Relaxed structures: C2/c BiVO4(010) on P21 HfZrO4(001) [ferroelectric hafnia (100)]

1 cell of BiVO4(010) on 1 of HfZrO4(001), with [001] along [100]; the film is strained by −1.1% and −1.4% in the plane and +1.5% along its normal. The learned potential PET-MAD placed the film on the substrate, for up to three pairs of terminations. DFT then relaxed up to 6 Å on each side of the interface, with the rest of the substrate held and the rest of the film rigid, and the same atoms of each slab alone.

The interface (8 Bi, 8 Hf, 64 O, 8 V and 8 Zr atoms), relaxed in r2SCAN+rVV10:
96
Lattice="5.0394 0 0 0 5.0603 0 0 0 57.6" pbc="T T F"
O 5.006 1.251 6.973
O 2.551 3.938 7.147
Zr 3.819 2.526 7.93
Zr 1.22 0.051 8.081
O 2.286 1.614 8.783
O 4.958 3.786 9.053
O 4.916 1.265 9.577
O 2.312 4.186 9.901
Hf 1.201 2.529 10.508
Hf 3.86 0.02 10.825
O 2.828 1.747 11.402
O 0.189 3.791 11.811
O 0.182 1.266 12.127
O 2.894 4.362 12.614
Zr 3.859 2.51 13.144
Zr 1.175 5.04 13.475
O 2.14 1.832 14.005
O 4.842 3.784 14.548
O 4.833 1.252 14.718
O 2.173 4.335 15.243
Hf 1.164 2.516 15.765
Hf 3.871 5.046 16.101
O 2.862 1.805 16.623
O 0.202 3.782 17.148
O 0.193 1.254 17.318
O 2.895 4.362 17.861
Zr 3.86 2.51 18.391
Zr 1.176 5.04 18.721
O 2.141 1.832 19.252
O 4.843 3.784 19.795
O 4.834 1.252 19.965
O 2.174 4.335 20.49
Hf 1.165 2.516 21.012
Hf 3.872 5.046 21.348
O 2.863 1.805 21.869
O 0.199 3.785 22.375
O 0.19 1.254 22.592
O 2.881 4.343 23.106
Zr 3.865 2.519 23.65
Zr 1.185 5.042 23.968
O 2.178 1.795 24.533
O 4.869 3.801 24.975
O 4.849 1.261 25.273
O 2.189 4.299 25.766
Hf 1.185 2.518 26.295
Hf 3.859 0.006 26.594
O 2.827 1.784 27.227
O 0.012 3.662 27.517
O 0.277 1.083 27.904
O 2.75 4.476 28.433
V 1.31 0.193 29.084
Bi 3.845 2.655 29.151
O 1.84 1.475 30.045
O 0.519 4.186 30.094
O 3.063 3.958 31.284
O 4.421 1.397 31.357
V 3.736 0.128 32.243
Bi 1.233 2.662 32.238
O 2.416 0.856 33.131
O 5.006 4.457 33.17
O 5.016 1.963 34.169
O 2.461 3.358 34.175
Bi 1.222 0.13 35.105
V 3.74 2.659 35.102
O 3.037 1.411 36.04
O 4.449 3.895 36.05
O 0.516 1.415 37.129
O 1.931 3.896 37.124
Bi 3.736 0.126 38.067
V 1.218 2.659 38.071
O 2.493 1.963 39.002
O 4.978 3.357 38.998
O 4.981 0.827 40.045
O 2.496 4.494 40.039
V 1.22 0.129 40.972
Bi 3.741 2.66 40.976
O 1.93 1.365 41.92
O 0.517 3.941 41.91
O 4.45 1.365 42.994
O 3.036 3.946 42.999
V 3.738 0.129 43.941
Bi 1.217 2.656 43.938
O 2.458 0.827 44.868
O 5.012 4.493 44.872
O 4.97 1.982 45.957
O 2.503 3.34 45.961
Bi 1.223 0.13 46.903
V 3.738 2.661 46.913
O 3.004 1.369 47.822
O 4.482 3.947 47.822
O 0.416 1.35 48.799
O 2.033 3.96 48.795
Bi 3.744 0.124 49.679
V 1.218 2.66 49.704
O 0.066 3.416 50.642
O 2.359 1.92 50.656

The strained slab of C2/c BiVO4(010) alone (8 Bi, 32 O and 8 V atoms), relaxed in r2SCAN+rVV10:
48
Lattice="5.0394 0 0 0 5.0603 0 0 0 35.84" pbc="T T F"
O 0.06 0.8 6.775
O 2.359 4.382 6.845
V 1.206 0.149 7.752
Bi 3.704 2.755 7.78
O 1.994 1.522 8.591
O 0.384 3.967 8.728
O 2.979 3.935 9.613
O 4.454 1.463 9.656
V 3.749 0.148 10.541
Bi 1.21 2.686 10.554
O 2.505 0.808 11.487
O 4.973 4.515 11.504
O 5.017 1.969 12.589
O 2.463 3.363 12.594
Bi 1.223 0.135 13.525
V 3.741 2.665 13.522
O 3.038 1.416 14.46
O 4.451 3.901 14.469
O 0.518 1.421 15.549
O 1.933 3.901 15.543
Bi 3.738 0.131 16.487
V 1.22 2.665 16.491
O 2.495 1.968 17.422
O 4.98 3.363 17.418
O 4.983 0.833 18.465
O 2.498 4.499 18.459
V 1.222 0.135 19.392
Bi 3.743 2.665 19.395
O 1.931 1.37 20.34
O 0.519 3.946 20.33
O 4.452 1.371 21.414
O 3.038 3.951 21.419
V 3.74 0.135 22.361
Bi 1.219 2.661 22.357
O 2.46 0.833 23.288
O 5.014 4.499 23.292
O 4.972 1.988 24.377
O 2.505 3.345 24.381
Bi 1.225 0.136 25.323
V 3.74 2.666 25.333
O 3.006 1.375 26.241
O 4.484 3.952 26.242
O 0.418 1.355 27.219
O 2.035 3.966 27.215
Bi 3.745 0.13 28.098
V 1.22 2.666 28.124
O 2.361 1.926 29.075
O 0.068 3.421 29.061

The interface (8 Bi, 8 Hf, 64 O, 8 V and 8 Zr atoms), relaxed in r2SCAN+rVV10:
96
Lattice="5.0394 0 0 0 5.0603 0 0 0 57.6" pbc="T T F"
O 0.007 1.216 6.972
O 2.485 3.902 7.162
Hf 1.207 2.496 7.901
Hf 3.809 0.032 8.084
O 2.71 1.572 8.768
O 0.101 3.769 9.009
O 0.096 1.246 9.555
O 2.776 4.206 9.897
Zr 3.832 2.51 10.512
Zr 1.189 0.005 10.803
O 2.172 1.769 11.393
O 4.861 3.786 11.827
O 4.843 1.26 12.131
O 2.172 4.335 12.61
Hf 1.163 2.516 13.131
Hf 3.87 5.046 13.467
O 2.861 1.805 13.989
O 0.201 3.782 14.514
O 0.192 1.254 14.684
O 2.894 4.362 15.227
Zr 3.859 2.51 15.757
Zr 1.175 5.04 16.088
O 2.14 1.832 16.618
O 4.842 3.784 17.161
O 4.833 1.252 17.331
O 2.173 4.335 17.856
Hf 1.164 2.516 18.378
Hf 3.871 5.046 18.714
O 2.862 1.805 19.236
O 0.202 3.782 19.761
O 0.193 1.254 19.931
O 2.895 4.362 20.474
Zr 3.86 2.51 21.004
Zr 1.176 5.04 21.334
O 2.141 1.832 21.865
O 4.846 3.787 22.38
O 4.835 1.252 22.604
O 2.182 4.319 23.102
Hf 1.161 2.525 23.634
Hf 3.856 5.049 23.963
O 2.823 1.771 24.519
O 0.176 3.802 24.949
O 0.172 1.265 25.243
O 2.871 4.324 25.749
Zr 3.841 2.516 26.294
Zr 1.178 0.004 26.571
O 2.188 1.802 27.226
O 5.027 3.666 27.518
O 4.751 1.084 27.921
O 2.304 4.468 28.434
V 3.73 0.188 29.097
Bi 1.188 2.658 29.161
O 3.184 1.464 30.057
O 4.522 4.172 30.103
O 1.974 3.95 31.285
O 0.61 1.391 31.351
V 1.294 0.122 32.24
Bi 3.794 2.658 32.235
O 2.609 0.849 33.132
O 0.022 4.454 33.166
O 0.014 1.958 34.175
O 2.569 3.353 34.169
Bi 3.814 0.126 35.106
V 1.293 2.657 35.102
O 2.002 1.421 36.05
O 0.59 3.905 36.04
O 4.523 1.42 37.124
O 3.109 3.901 37.129
Bi 1.29 0.13 38.068
V 3.811 2.657 38.071
O 2.531 1.958 38.998
O 0.046 3.353 39.002
O 0.049 0.823 40.04
O 2.534 4.489 40.045
V 3.813 0.127 40.972
Bi 1.294 2.656 40.976
O 3.11 1.375 41.911
O 4.522 3.951 41.92
O 0.589 1.37 43
O 2.004 3.951 42.994
V 1.291 0.127 43.941
Bi 3.809 2.66 43.938
O 2.566 0.823 44.873
O 0.012 4.489 44.868
O 0.056 1.976 45.961
O 2.524 3.334 45.957
Bi 3.816 0.125 46.903
V 1.292 2.655 46.913
O 2.035 1.369 47.823
O 0.557 3.947 47.822
O 4.625 1.356 48.795
O 3.009 3.966 48.8
Bi 1.297 0.131 49.679
V 3.81 2.656 49.704
O 2.659 1.9 50.642
O 4.951 3.396 50.656

The interface (8 Bi, 8 Hf, 64 O, 8 V and 8 Zr atoms), relaxed in r2SCAN+rVV10:
96
Lattice="5.0394 0 0 0 5.0603 0 0 0 57.6" pbc="T T F"
O 5.006 1.251 6.995
O 2.551 3.938 7.169
Zr 3.819 2.526 7.952
Zr 1.22 0.051 8.103
O 2.286 1.614 8.805
O 4.958 3.786 9.076
O 4.916 1.265 9.599
O 2.312 4.186 9.923
Hf 1.201 2.529 10.53
Hf 3.86 0.02 10.848
O 2.828 1.747 11.424
O 0.189 3.791 11.833
O 0.182 1.266 12.15
O 2.894 4.362 12.636
Zr 3.859 2.51 13.167
Zr 1.175 5.04 13.497
O 2.14 1.832 14.027
O 4.842 3.784 14.57
O 4.833 1.252 14.74
O 2.173 4.335 15.265
Hf 1.164 2.516 15.787
Hf 3.871 5.046 16.123
O 2.862 1.805 16.645
O 0.202 3.782 17.17
O 0.193 1.254 17.34
O 2.895 4.362 17.883
Zr 3.86 2.51 18.413
Zr 1.176 5.04 18.744
O 2.141 1.832 19.274
O 4.843 3.784 19.817
O 4.834 1.252 19.987
O 2.174 4.335 20.512
Hf 1.165 2.516 21.034
Hf 3.872 5.046 21.37
O 2.863 1.805 21.892
O 0.205 3.793 22.385
O 0.194 1.262 22.623
O 2.888 4.332 23.128
Zr 3.866 2.516 23.679
Zr 1.202 5.053 23.981
O 2.256 1.722 24.648
O 4.889 3.812 24.96
O 4.91 1.291 25.298
O 2.178 4.199 25.755
Hf 3.837 0.01 26.459
Hf 1.174 2.547 26.454
O 2.693 1.442 27.299
O 4.627 3.539 27.477
O 0.215 1.009 27.935
O 1.94 3.657 28.356
V 0.974 4.936 29.085
Bi 3.585 2.434 29.175
O 2.055 0.697 30.041
O 4.757 4.381 30.096
O 2.297 3.193 31.258
O 4.848 1.802 31.383
V 1.083 2.52 32.246
Bi 3.624 5.024 32.219
O 0.364 3.864 33.113
O 1.827 1.274 33.173
O 4.318 1.284 34.186
O 2.904 3.764 34.191
V 3.606 2.52 35.133
Bi 1.085 5.054 35.13
O 2.326 1.822 36.06
O 4.88 3.216 36.064
O 4.883 0.686 37.101
O 2.329 4.352 37.107
Bi 1.089 2.52 38.038
V 3.607 5.051 38.034
O 2.904 1.239 38.973
O 4.317 3.815 38.982
O 0.384 1.234 40.062
O 1.799 3.814 40.056
Bi 3.604 2.524 41
V 1.086 5.051 41.003
O 2.361 0.686 41.934
O 4.846 4.352 41.93
O 4.849 1.822 42.977
O 2.364 3.216 42.972
V 1.088 2.52 43.905
Bi 3.609 5.05 43.908
O 0.385 3.769 44.843
O 1.797 1.284 44.852
O 4.286 1.288 45.966
O 2.935 3.758 45.969
V 3.606 2.52 46.913
Bi 1.085 5.051 46.91
O 2.316 1.77 47.824
O 4.891 3.267 47.827
O 4.912 0.799 48.786
O 2.299 4.237 48.791
Bi 1.087 2.517 49.671
V 3.605 5.051 49.695
O 2.862 1.145 50.636
O 4.344 3.911 50.648

The strained slab of C2/c BiVO4(010) alone (8 Bi, 32 O and 8 V atoms), relaxed in r2SCAN+rVV10:
48
Lattice="5.0394 0 0 0 5.0603 0 0 0 35.84" pbc="T T F"
O 0.28 1.096 6.845
O 1.747 3.854 6.785
Bi 3.692 2.462 7.785
V 1.101 5.009 7.758
O 2.473 0.744 8.594
O 4.899 4.187 8.738
O 4.869 1.729 9.609
O 2.419 3.22 9.649
V 1.101 2.512 10.539
Bi 3.631 5.019 10.543
O 1.76 1.271 11.48
O 0.412 3.74 11.491
O 4.319 1.266 12.608
O 2.905 3.746 12.614
V 3.607 2.502 13.555
Bi 1.086 5.036 13.552
O 2.327 1.804 14.482
O 4.881 3.199 14.486
O 4.885 0.668 15.524
O 2.33 4.334 15.529
Bi 1.091 2.502 16.46
V 3.609 5.033 16.457
O 2.906 1.221 17.395
O 4.318 3.797 17.404
O 0.386 1.216 18.484
O 1.8 3.796 18.479
Bi 3.606 2.506 19.422
V 1.087 5.033 19.426
O 2.362 0.669 20.357
O 4.847 4.334 20.353
O 4.85 1.804 21.4
O 2.365 3.198 21.394
V 1.089 2.502 22.327
Bi 3.61 5.032 22.331
O 1.799 1.267 23.275
O 0.386 3.751 23.265
O 4.287 1.27 24.388
O 2.936 3.74 24.391
V 3.607 2.502 25.335
Bi 1.087 5.033 25.332
O 2.317 1.752 26.247
O 4.893 3.25 26.25
O 4.913 0.781 27.208
O 2.301 4.219 27.214
Bi 1.088 2.499 28.094
V 3.606 5.033 28.117
O 2.863 1.127 29.058
O 4.345 3.893 29.071
